Relaxed structures from a DFT study of interstitial H in amorphous In-Zn oxide (In:Zn = 2:1)

They can include metastable forms and reference structures, such as a clean host or a free molecule. Learned potentials proposed many of the starting structures, and made any amorphous part.

A periodic cell (HIn48O96Zn24, charge +1), relaxed in r2SCAN:
169
Lattice="13.0018 0 0 0 13.0018 0 0 0 13.0018" pbc="T T T"
O 4.381 11.343 0.047
O 3.916 4.029 0.088
O 6.766 5.279 0.118
O 6.805 12.951 0.067
In 8.809 4.807 0.284
O 4.626 7.454 0.338
Zn 2.662 2.728 0.719
Zn 12.661 3.918 0.702
O 7.713 2.936 0.974
O 2.216 6.237 1.03
In 5.651 3.455 1.165
Zn 0.304 6.709 1.272
O 9.77 12.175 1.343
O 4.335 1.681 1.376
Zn 5.987 6.487 1.381
In 2.909 8.284 1.448
O 11.063 3.145 1.595
Zn 10.059 10.269 1.697
O 12.123 10.595 1.698
O 0.093 0.787 1.824
In 10.8 1.12 1.796
In 7.753 12.455 1.9
O 4.716 9.551 1.983
Zn 4.512 11.449 2.142
O 12.897 5.136 2.213
O 9.335 5.181 2.261
O 4.95 5.063 2.544
O 0.961 8.145 2.531
O 7.046 7.522 2.582
O 2.25 3.119 2.691
In 2.844 5.222 2.736
O 10.311 8.633 2.688
O 2.97 12.411 2.659
O 8.762 1.171 2.753
Zn 12.616 12.204 2.882
In 8.374 3.282 3.046
O 5.995 12.395 3.056
O 3.529 7.352 3.242
In 12.279 9.155 3.218
In 3.376 1.379 3.304
Zn 0.57 2.035 3.259
O 6.306 2.941 3.289
In 11.209 4.533 3.264
In 8.965 7.014 3.382
In 5.38 8.283 3.598
O 8.501 11.239 3.666
O 11.336 0.478 3.813
Zn 6.101 1.23 4.074
O 0.3 10.902 4.094
O 7.825 4.966 4.448
In 9.382 12.998 4.437
O 9.928 3.209 4.478
O 12.705 3.291 4.502
In 5.801 4.671 4.469
In 1.895 7.899 4.508
In 2.266 11.717 4.472
O 1.602 0.865 4.56
O 2.919 9.749 4.557
O 10.551 6.015 4.671
O 2.357 5.656 4.797
O 4.462 1.676 5.024
In 6.561 11.439 4.985
O 8.768 8.216 5.082
O 12.815 8.361 5.108
O 5.609 6.768 5.192
Zn 9.311 10.021 5.204
O 7.372 0.482 5.281
O 5.852 9.404 5.325
In 0.93 4.488 5.668
O 4.494 11.843 5.658
In 11.339 2.26 5.77
Zn 11.424 7.201 5.917
O 10.95 10.896 5.909
In 9.215 4.677 5.989
In 12.967 10.332 6.129
O 9.869 0.875 6.272
In 7.162 7.844 6.293
In 3.981 9.899 6.347
O 4.968 4.378 6.419
O 8.05 10.984 6.366
In 4.021 6.287 6.495
O 2.789 7.987 6.526
O 1.538 11.724 6.528
Zn 4.539 0.539 6.596
In 1.414 0.851 6.656
O 0.065 6.027 6.755
O 1.525 3.018 6.958
O 10.916 3.945 7.032
In 7.936 1.092 7.211
O 8.018 6.043 7.156
O 12.376 0.977 7.251
In 10.824 12.345 7.4
O 8.056 3.213 7.49
O 10.709 7.345 7.712
O 0.247 9.184 7.812
O 6.022 0.431 7.93
O 3.115 1.075 7.946
In 1.246 7.364 7.901
In 6.464 4.764 7.96
O 2.72 5.481 8.033
In 3.264 3.334 8.076
O 7.757 8.706 8.136
Zn 8.028 10.791 8.23
In 11.794 5.359 8.333
O 5.298 6.903 8.261
O 4.661 10.158 8.296
O 8.98 12.572 8.4
H 0.745 3.646 8.45
O 11.519 11.127 8.939
O 5.127 3.451 8.999
In 8.848 6.946 9.004
Zn 5.425 11.821 9.037
Zn 12.395 1.866 9.062
In 11.612 8.844 9.067
O 0.105 3.753 9.188
O 2.426 8.105 9.515
In 6.129 8.781 9.477
In 9.024 3.576 9.555
O 12.76 6.856 9.644
In 5.85 1.656 9.675
O 7.569 5.115 9.713
O 10.233 5.317 9.69
In 3.7 6.442 9.665
Zn 3.293 9.831 9.691
O 10.644 2.097 9.796
Zn 9.479 0.554 9.933
O 6.942 10.869 9.867
O 7.861 1.811 9.99
O 0.49 0.624 10.119
In 2.625 0.713 10.074
In 0.197 11.484 10.065
O 2.722 2.903 10.196
O 2.312 11.403 10.182
O 10.147 8.1 10.343
O 4.674 0.067 10.402
O 12.916 9.463 10.726
O 7.418 7.661 10.75
O 4.65 9.077 10.911
Zn 1.114 4.07 11.035
O 4.834 5.517 11.03
Zn 4.323 3.621 11.171
O 2.104 5.833 11.155
In 1.127 7.709 11.181
Zn 6.691 5.916 11.274
In 11.226 6.32 11.362
Zn 7.473 11.529 11.65
O 8.91 12.846 11.577
Zn 11.058 2.742 11.697
O 5.705 2.235 11.811
O 9.209 3.384 11.793
O 12.119 4.437 11.85
In 8.903 8.565 12.016
In 7.843 1.734 12.219
O 2.568 0.42 12.281
In 2.416 11.233 12.341
O 0.281 11.693 12.268
Zn 10.409 12.102 12.493
O 11.31 0.966 12.607
Zn 3.553 5.896 12.604
O 9.58 6.64 12.624
O 10.352 10.077 12.612
In 4.749 0.444 12.668
In 0.431 0.787 12.689
O 1.012 2.835 12.744
O 12.568 7.508 12.672
O 1.879 9.236 12.819
In 12.469 9.714 12.813
O 7.425 9.916 12.781
In 5.409 9.372 12.854

A periodic cell (HIn48O96Zn24, charge +1), relaxed in HSE06:
169
Lattice="13.0018 0 0 0 13.0018 0 0 0 13.0018" pbc="T T T"
O 3.924 4.024 0.119
O 6.77 5.299 0.096
O 4.366 11.349 0.051
O 6.792 12.958 0.077
In 8.789 4.828 0.274
O 4.623 7.467 0.331
Zn 2.648 2.742 0.746
Zn 12.645 3.907 0.705
O 7.672 2.949 0.97
O 2.234 6.228 1.062
In 5.635 3.449 1.209
Zn 0.322 6.715 1.278
O 9.748 12.156 1.346
O 4.33 1.674 1.393
Zn 5.993 6.496 1.362
In 2.92 8.276 1.452
O 11.076 3.115 1.628
Zn 10.074 10.246 1.676
O 12.132 10.558 1.676
O 0.114 0.773 1.826
In 10.805 1.102 1.785
In 7.75 12.48 1.907
O 4.717 9.553 1.977
O 12.857 5.145 2.194
O 9.343 5.173 2.24
Zn 4.512 11.453 2.156
O 0.986 8.145 2.539
O 4.957 5.071 2.557
O 7.055 7.51 2.583
O 8.767 1.191 2.729
O 2.249 3.121 2.711
O 10.334 8.624 2.695
O 2.976 12.405 2.712
In 2.863 5.223 2.755
Zn 12.606 12.174 2.856
In 8.391 3.295 3.03
O 6.006 12.405 3.056
In 12.3 9.14 3.209
In 3.354 1.374 3.319
Zn 0.548 2.021 3.286
O 6.338 2.977 3.317
In 11.208 4.526 3.264
O 3.552 7.375 3.252
In 8.977 7.013 3.378
In 5.405 8.293 3.584
O 8.495 11.276 3.681
O 11.32 0.433 3.758
Zn 6.1 1.258 4.085
O 0.286 10.885 4.089
In 9.382 0.029 4.415
O 7.862 5.018 4.427
O 9.92 3.222 4.487
O 12.692 3.293 4.537
In 5.849 4.735 4.458
In 1.919 7.897 4.513
In 2.23 11.719 4.495
O 1.594 0.872 4.582
O 2.885 9.765 4.614
O 10.564 6.016 4.659
O 2.332 5.66 4.771
O 4.453 1.662 5.013
In 6.569 11.466 4.984
O 8.775 8.227 5.064
O 12.838 8.351 5.096
O 5.627 6.811 5.203
Zn 9.303 10.046 5.198
O 7.386 0.503 5.275
O 5.87 9.425 5.288
In 0.947 4.488 5.67
O 4.519 11.84 5.686
In 11.312 2.313 5.823
Zn 11.459 7.186 5.913
O 10.959 10.881 5.937
In 9.223 4.718 5.974
In 12.961 10.313 6.124
O 9.886 0.873 6.248
In 7.189 7.855 6.275
In 4.027 9.891 6.331
O 5.039 4.424 6.382
O 8.037 10.994 6.366
In 4.075 6.298 6.535
O 2.815 7.958 6.524
O 1.473 11.751 6.521
Zn 4.532 0.547 6.603
In 1.387 0.864 6.665
O 0.086 6.007 6.778
O 1.521 3.03 6.968
O 10.891 3.989 7.041
In 7.947 1.088 7.194
O 8.015 6.042 7.153
O 12.359 1.008 7.26
In 10.84 12.351 7.39
O 8.071 3.191 7.503
O 10.723 7.33 7.708
O 0.242 9.149 7.79
O 6.036 0.439 7.93
In 6.488 4.716 7.943
In 1.266 7.359 7.887
O 3.084 1.073 7.951
O 2.75 5.464 8.035
In 3.216 3.321 8.138
O 7.749 8.697 8.118
Zn 8.037 10.799 8.225
In 11.787 5.377 8.345
O 5.283 6.918 8.298
O 4.657 10.149 8.284
H 0.715 3.642 8.437
O 9.004 12.596 8.384
O 11.552 11.127 8.917
O 5.114 3.422 8.95
In 8.848 6.944 8.991
Zn 5.425 11.819 9.029
Zn 12.386 1.863 9.089
In 11.626 8.832 9.061
O 0.093 3.755 9.183
O 2.42 8.08 9.517
In 6.134 8.779 9.465
In 9.021 3.578 9.574
In 5.84 1.651 9.666
O 7.562 5.092 9.691
O 10.223 5.323 9.695
In 3.694 6.427 9.672
O 12.752 6.851 9.657
Zn 3.296 9.809 9.675
O 10.629 2.104 9.811
O 6.947 10.87 9.848
Zn 9.441 0.57 9.937
O 7.838 1.832 10.021
O 0.5 0.607 10.106
In 2.622 0.693 10.08
In 0.202 11.481 10.066
O 2.719 2.885 10.22
O 2.307 11.38 10.184
O 10.148 8.106 10.319
O 4.663 0.069 10.388
O 7.433 7.646 10.706
O 12.919 9.459 10.719
O 4.671 9.094 10.901
Zn 1.094 4.073 11.049
O 4.817 5.495 11.026
Zn 4.316 3.606 11.202
O 2.098 5.837 11.17
Zn 6.675 5.912 11.242
In 1.121 7.705 11.177
In 11.226 6.318 11.36
Zn 7.466 11.526 11.648
O 8.891 12.859 11.585
Zn 11.037 2.733 11.713
O 5.677 2.209 11.797
O 9.194 3.384 11.818
O 12.107 4.435 11.855
In 8.899 8.555 11.981
In 7.807 1.747 12.226
O 2.565 0.397 12.277
In 2.416 11.215 12.328
O 0.289 11.682 12.261
Zn 10.38 12.1 12.499
O 11.324 0.953 12.62
Zn 3.552 5.889 12.614
O 9.58 6.646 12.602
O 10.346 10.063 12.597
In 4.736 0.443 12.675
In 0.441 0.77 12.711
O 12.574 7.509 12.666
O 7.408 9.884 12.735
O 1.003 2.817 12.752
O 1.9 9.223 12.815
In 5.391 9.383 12.846
In 12.459 9.707 12.789

A periodic cell (HIn48O96Zn24, charge -1), relaxed in r2SCAN:
169
Lattice="13.0018 0 0 0 13.0018 0 0 0 13.0018" pbc="T T T"
O 3.922 4.047 0.103
O 6.751 5.262 0.106
O 6.808 12.994 0.076
In 8.803 4.805 0.249
O 4.618 7.427 0.279
Zn 2.668 2.732 0.718
Zn 12.588 3.909 0.673
O 7.743 2.935 0.931
O 2.209 6.226 0.998
In 5.672 3.458 1.161
Zn 0.312 6.738 1.187
O 9.736 12.114 1.298
O 4.374 1.7 1.361
Zn 5.969 6.494 1.361
In 2.938 8.281 1.383
O 10.981 3.139 1.575
Zn 10.043 10.21 1.631
O 12.091 10.528 1.662
O 0.098 0.773 1.819
In 10.759 1.099 1.751
O 4.749 9.518 1.9
In 7.755 12.396 1.902
Zn 4.586 11.415 2.044
O 12.822 5.191 2.106
O 9.341 5.205 2.217
O 4.969 5.061 2.522
O 0.961 8.149 2.483
O 3.041 12.397 2.531
O 7.01 7.527 2.57
O 2.29 3.111 2.691
In 2.863 5.215 2.704
O 10.279 8.594 2.665
O 8.742 1.14 2.752
Zn 12.558 12.148 2.791
In 8.418 3.272 2.985
O 6.011 12.383 3.058
In 11.202 4.577 3.222
O 3.537 7.33 3.172
In 12.249 9.092 3.19
In 3.433 1.352 3.286
Zn 0.617 2.002 3.27
O 6.365 2.964 3.278
In 8.905 6.991 3.408
In 5.347 8.348 3.588
O 11.285 0.388 3.692
O 8.501 11.244 3.741
O 0.27 10.868 4.033
Zn 6.172 1.248 4.082
O 12.711 3.394 4.331
In 2.251 11.669 4.282
In 5.868 4.745 4.423
O 7.89 5.029 4.385
In 1.919 7.908 4.438
O 3.01 9.732 4.41
In 9.404 0.001 4.48
O 1.683 0.776 4.491
O 9.915 3.205 4.462
O 10.553 6.025 4.677
O 2.334 5.681 4.762
O 4.526 1.693 4.986
In 6.569 11.457 5.031
O 8.683 8.246 5.059
O 12.843 8.335 5.094
O 5.575 6.843 5.156
O 7.434 0.496 5.313
O 5.793 9.455 5.335
Zn 9.327 10.011 5.262
In 0.93 4.468 5.631
In 11.375 2.291 5.66
O 4.547 11.917 5.674
H 12.618 1.07 5.865
In 9.229 4.67 5.976
Zn 11.439 7.165 5.959
O 10.965 10.902 5.958
In 12.987 10.323 6.079
O 5.078 4.466 6.322
In 7.085 7.917 6.293
In 3.865 10.025 6.316
O 9.972 0.859 6.352
In 3.973 6.264 6.437
O 8.015 10.891 6.436
O 1.731 11.538 6.377
O 2.747 8.011 6.473
Zn 4.461 0.633 6.603
In 1.332 0.69 6.644
O 1.606 2.877 6.673
O 0.009 5.981 6.774
O 10.987 3.91 6.97
O 7.988 6.051 7.064
In 7.963 1.128 7.241
O 8.068 3.27 7.48
In 10.829 12.269 7.532
O 10.612 7.697 7.591
In 1.163 7.419 7.827
O 0.215 9.275 7.829
O 5.993 0.484 7.904
O 2.981 1.02 8.009
In 6.392 4.815 7.969
O 2.636 5.476 7.968
O 12.738 0.118 8.066
O 5.235 6.892 8.244
O 7.664 8.636 8.224
In 2.778 3.318 8.318
O 4.604 10.195 8.268
Zn 7.997 10.783 8.299
In 12.097 4.978 8.442
O 8.919 12.584 8.412
In 8.984 6.934 8.758
O 4.94 3.5 8.902
Zn 5.406 11.851 9.003
In 11.539 8.905 9.084
Zn 12.547 1.79 9.193
O 0.401 3.554 9.212
O 11.218 11.046 9.218
O 2.381 8.079 9.439
In 9.006 3.629 9.519
O 10.316 5.293 9.49
In 6.019 8.774 9.501
In 5.759 1.743 9.604
In 3.632 6.395 9.609
O 12.704 6.813 9.588
Zn 3.179 9.849 9.6
O 10.678 2.116 9.73
O 7.6 5.292 9.684
Zn 9.473 0.615 9.898
O 7.81 1.874 9.906
O 6.884 10.865 9.898
In 0.083 11.605 9.99
In 2.616 0.641 10.139
O 2.221 11.425 10.131
O 10.01 8.044 10.301
O 4.695 0.086 10.389
O 2.769 2.804 10.385
O 0.504 0.701 10.518
O 12.932 9.469 10.665
O 4.496 9.139 10.874
O 4.82 5.527 10.982
Zn 1.073 3.992 11.07
O 2.071 5.804 11.116
In 1.088 7.69 11.108
Zn 4.36 3.639 11.197
O 7.009 7.913 11.209
Zn 6.664 5.994 11.283
In 11.169 6.31 11.272
O 8.877 12.892 11.528
Zn 11.034 2.699 11.656
O 9.189 3.404 11.719
Zn 7.43 11.571 11.663
O 5.715 2.249 11.781
O 12.044 4.424 11.812
In 8.849 8.59 12.016
In 7.817 1.748 12.165
O 2.616 0.363 12.35
In 2.436 11.183 12.297
O 0.295 11.645 12.281
Zn 10.356 12.08 12.438
O 9.529 6.625 12.543
O 10.354 10.052 12.547
O 11.269 0.945 12.61
Zn 3.527 5.891 12.56
O 12.527 7.495 12.592
In 4.758 0.427 12.662
In 0.439 0.76 12.703
In 5.517 9.277 12.723
In 12.479 9.711 12.749
O 0.987 2.847 12.8
O 1.862 9.195 12.778
O 7.479 10.055 12.912
O 4.434 11.294 12.964

A periodic cell (HIn48O96Zn24, charge -1), relaxed in HSE06:
169
Lattice="13.0018 0 0 0 13.0018 0 0 0 13.0018" pbc="T T T"
O 3.932 4.04 0.126
O 6.753 5.266 0.09
O 6.788 12.989 0.083
In 8.785 4.819 0.245
O 4.626 7.448 0.278
Zn 2.649 2.753 0.741
Zn 12.572 3.904 0.674
O 7.702 2.938 0.935
O 2.236 6.22 1.037
In 5.657 3.45 1.198
Zn 0.336 6.743 1.195
Zn 5.984 6.497 1.339
O 9.701 12.098 1.301
O 4.363 1.691 1.377
In 2.945 8.275 1.398
O 10.987 3.118 1.601
Zn 10.051 10.197 1.622
O 12.096 10.498 1.639
In 10.769 1.089 1.744
O 0.113 0.771 1.809
O 4.743 9.522 1.917
In 7.748 12.445 1.915
O 12.775 5.207 2.08
Zn 4.572 11.422 2.081
O 9.335 5.193 2.207
O 4.981 5.07 2.537
O 0.986 8.149 2.497
O 7.029 7.51 2.568
O 3.033 12.389 2.599
O 8.753 1.163 2.738
O 2.293 3.127 2.705
In 2.889 5.221 2.732
O 10.305 8.588 2.673
Zn 12.567 12.127 2.759
In 8.428 3.282 2.978
O 6.018 12.391 3.062
In 11.2 4.577 3.221
O 3.556 7.355 3.194
In 12.271 9.085 3.181
In 3.403 1.351 3.296
Zn 0.592 2.007 3.288
O 6.386 2.988 3.302
In 8.931 6.995 3.402
O 11.27 0.334 3.639
In 5.384 8.331 3.571
O 8.498 11.279 3.75
O 0.258 10.853 4.023
Zn 6.16 1.27 4.101
O 12.707 3.431 4.343
In 2.211 11.683 4.332
In 5.903 4.781 4.421
O 7.911 5.054 4.383
In 9.407 0.03 4.462
O 1.667 0.801 4.501
O 9.912 3.217 4.468
In 1.934 7.91 4.455
O 2.962 9.754 4.482
O 10.558 6.025 4.669
O 2.334 5.684 4.756
O 4.503 1.665 4.981
O 8.7 8.256 5.041
In 6.582 11.476 5.024
O 12.857 8.328 5.08
O 5.595 6.857 5.172
O 7.44 0.512 5.306
O 5.827 9.455 5.289
Zn 9.319 10.039 5.255
In 0.943 4.477 5.632
H 12.596 1.11 5.748
In 11.363 2.34 5.701
O 4.575 11.891 5.713
In 9.232 4.69 5.971
Zn 11.462 7.156 5.96
O 10.972 10.892 5.987
In 12.977 10.309 6.075
O 9.97 0.869 6.323
O 5.112 4.48 6.304
In 7.125 7.907 6.273
In 3.948 9.979 6.298
O 8.004 10.905 6.429
O 1.628 11.609 6.382
In 4.011 6.262 6.465
O 2.778 7.978 6.479
Zn 4.451 0.618 6.613
In 1.288 0.733 6.643
O 1.591 2.901 6.698
O 0.031 5.971 6.792
O 10.967 3.945 6.982
O 7.998 6.045 7.072
In 7.969 1.125 7.223
O 8.075 3.249 7.487
In 10.852 12.298 7.512
O 10.623 7.662 7.602
In 1.195 7.401 7.828
O 0.225 9.225 7.798
O 6.008 0.485 7.906
O 12.684 0.24 8.018
O 2.958 1.022 8.004
In 6.407 4.786 7.96
O 2.662 5.458 7.975
O 7.666 8.626 8.19
In 2.798 3.305 8.315
O 5.231 6.867 8.265
O 4.607 10.172 8.259
Zn 8.014 10.797 8.285
O 8.953 12.604 8.396
In 12.083 5.002 8.453
In 8.98 6.934 8.77
O 4.945 3.47 8.872
Zn 5.406 11.843 8.996
In 11.564 8.887 9.064
Zn 12.524 1.816 9.215
O 0.362 3.579 9.235
O 11.294 11.041 9.163
In 9.003 3.625 9.531
O 10.307 5.295 9.507
O 2.392 8.056 9.453
In 6.044 8.774 9.49
In 5.753 1.729 9.6
In 3.633 6.373 9.615
O 12.711 6.809 9.6
Zn 3.195 9.831 9.601
O 7.597 5.248 9.66
O 10.649 2.129 9.757
Zn 9.434 0.63 9.907
O 7.788 1.887 9.936
O 6.898 10.869 9.871
In 0.092 11.587 10.025
In 2.61 0.633 10.131
O 2.218 11.405 10.141
O 10.038 8.044 10.288
O 4.678 0.081 10.375
O 2.763 2.793 10.368
O 0.501 0.671 10.506
O 12.934 9.457 10.666
O 4.544 9.164 10.869
O 4.803 5.5 10.983
Zn 1.056 4.003 11.071
O 2.074 5.814 11.138
In 1.088 7.686 11.108
O 7.091 7.845 11.075
Zn 4.341 3.618 11.217
Zn 6.653 5.967 11.251
In 11.173 6.311 11.277
O 8.855 12.902 11.54
Zn 11.004 2.704 11.675
O 9.161 3.403 11.745
Zn 7.422 11.564 11.659
O 5.685 2.219 11.771
O 12.022 4.429 11.826
In 8.843 8.567 11.977
In 7.78 1.757 12.171
O 2.606 0.35 12.337
In 2.422 11.178 12.298
O 0.292 11.632 12.283
O 9.537 6.626 12.538
O 10.335 10.04 12.538
Zn 10.323 12.08 12.452
O 11.272 0.936 12.62
Zn 3.534 5.887 12.574
O 12.541 7.499 12.591
In 4.739 0.429 12.667
In 0.437 0.756 12.697
In 5.463 9.322 12.745
In 12.456 9.698 12.73
O 0.978 2.838 12.795
O 1.891 9.189 12.782
O 7.441 9.995 12.838
O 4.402 11.307 12.99

A periodic cell (HIn48O96Zn24, charge +1), relaxed in r2SCAN:
169
Lattice="13.0018 0 0 0 13.0018 0 0 0 13.0018" pbc="T T T"
O 3.912 4.013 0.023
O 4.423 11.351 0.024
O 6.807 0.028 0.067
O 6.721 5.251 0.122
In 8.782 4.843 0.302
O 4.603 7.424 0.318
Zn 2.638 2.763 0.697
Zn 12.597 3.89 0.803
O 7.722 2.955 0.974
O 2.189 6.213 1.025
In 5.64 3.45 1.17
Zn 0.28 6.708 1.263
O 9.788 12.162 1.339
O 4.322 1.7 1.356
Zn 5.944 6.461 1.389
In 2.918 8.274 1.417
O 11.026 3.122 1.675
Zn 10.06 10.252 1.705
O 12.111 10.586 1.728
O 0.094 0.783 1.796
In 10.804 1.092 1.791
O 4.736 9.51 1.932
In 7.762 12.384 1.862
Zn 4.56 11.411 2.09
O 9.347 5.191 2.275
O 12.874 5.162 2.258
O 0.951 8.151 2.515
O 4.913 5.025 2.552
O 7.021 7.481 2.582
O 3.019 12.39 2.609
O 8.757 1.141 2.742
O 2.239 3.112 2.668
O 10.302 8.61 2.7
In 2.804 5.219 2.752
Zn 12.629 12.2 2.878
In 8.392 3.255 3.045
O 6.03 12.354 3.043
Zn 0.566 2.033 3.245
O 3.519 7.329 3.219
In 12.263 9.129 3.24
In 3.377 1.365 3.278
O 6.316 2.917 3.288
In 11.198 4.541 3.319
In 8.936 6.995 3.413
In 5.362 8.277 3.585
O 8.533 11.221 3.708
O 11.358 0.479 3.822
Zn 6.122 1.187 4.048
O 0.299 10.878 4.089
In 2.279 11.679 4.395
In 9.396 13 4.431
O 1.591 0.803 4.484
O 9.927 3.185 4.514
O 12.71 3.296 4.49
In 5.815 4.652 4.466
O 7.839 4.928 4.457
In 1.891 7.906 4.479
O 2.964 9.726 4.496
O 10.54 6.011 4.734
O 2.302 5.683 4.807
O 4.475 1.651 4.999
In 6.604 11.4 4.984
O 8.7 8.232 5.067
O 12.833 8.346 5.145
O 5.59 6.743 5.191
O 7.388 0.458 5.296
O 5.829 9.38 5.321
Zn 9.351 9.996 5.265
O 4.541 11.819 5.618
In 0.889 4.504 5.714
In 11.387 2.224 5.763
O 10.963 10.93 5.933
In 9.245 4.631 6.016
Zn 11.417 7.182 5.99
In 12.976 10.34 6.128
O 9.884 0.879 6.275
In 7.12 7.884 6.312
In 3.959 9.916 6.327
O 4.958 4.363 6.427
O 8.018 10.866 6.427
In 3.976 6.295 6.457
O 2.75 8.012 6.524
O 1.61 11.682 6.475
Zn 4.577 0.491 6.558
In 1.446 0.814 6.589
O 1.68 2.938 6.721
O 12.997 6.015 6.847
O 11.03 3.909 7.037
O 8.026 6.048 7.094
In 7.957 1.134 7.208
O 12.426 0.96 7.271
In 10.83 12.37 7.434
O 8.078 3.272 7.523
O 10.605 7.746 7.62
In 3.398 3.302 7.802
O 6.05 0.429 7.915
O 3.152 1.014 7.888
In 1.164 7.439 7.873
O 0.249 9.295 7.879
In 6.457 4.87 8.012
O 2.691 5.421 7.952
O 7.665 8.628 8.245
O 5.254 6.856 8.254
O 4.653 10.153 8.276
Zn 8.012 10.805 8.287
O 8.963 12.605 8.405
In 12.095 5.018 8.516
In 9 6.964 8.805
O 5.149 3.472 8.991
O 11.446 11.186 9.029
Zn 5.439 11.8 9.023
Zn 12.499 1.913 9.087
In 11.542 8.94 9.087
O 0.321 3.637 9.491
O 2.391 8.063 9.488
In 5.866 1.649 9.645
In 9.021 3.659 9.573
O 10.322 5.342 9.565
In 3.603 6.352 9.605
In 6.058 8.775 9.559
Zn 3.232 9.807 9.608
O 7.633 5.35 9.736
O 12.701 6.854 9.658
O 10.678 2.155 9.777
Zn 9.5 0.622 9.917
H 1.884 3.117 9.872
O 6.941 10.866 9.913
In 2.655 0.576 9.982
O 7.872 1.882 9.975
O 2.819 2.797 10.012
O 0.52 0.602 10.148
In 0.167 11.488 10.104
O 2.284 11.374 10.151
O 10.002 8.13 10.339
O 4.699 0.05 10.37
O 12.86 9.469 10.737
O 4.538 9.2 10.922
O 4.812 5.552 10.984
Zn 4.39 3.653 11.129
O 2.051 5.846 11.18
In 1.09 7.738 11.171
Zn 0.779 4.356 11.281
Zn 6.659 6.026 11.322
In 11.122 6.415 11.344
O 7 7.952 11.302
O 8.912 12.901 11.557
Zn 11.028 2.749 11.692
Zn 7.448 11.598 11.675
O 5.691 2.237 11.76
O 9.186 3.444 11.778
O 11.925 4.538 12.012
In 8.844 8.654 12.086
O 2.584 0.433 12.219
In 7.837 1.774 12.211
In 2.474 11.207 12.319
O 0.33 11.683 12.294
Zn 10.385 12.108 12.475
In 0.452 0.797 12.649
O 11.319 0.98 12.593
Zn 3.536 5.888 12.596
O 9.485 6.692 12.616
O 10.375 10.09 12.607
In 4.741 0.453 12.658
O 12.534 7.519 12.671
O 0.953 2.893 12.751
O 1.85 9.227 12.805
In 5.533 9.277 12.783
In 12.493 9.728 12.851
O 7.477 10.125 12.984
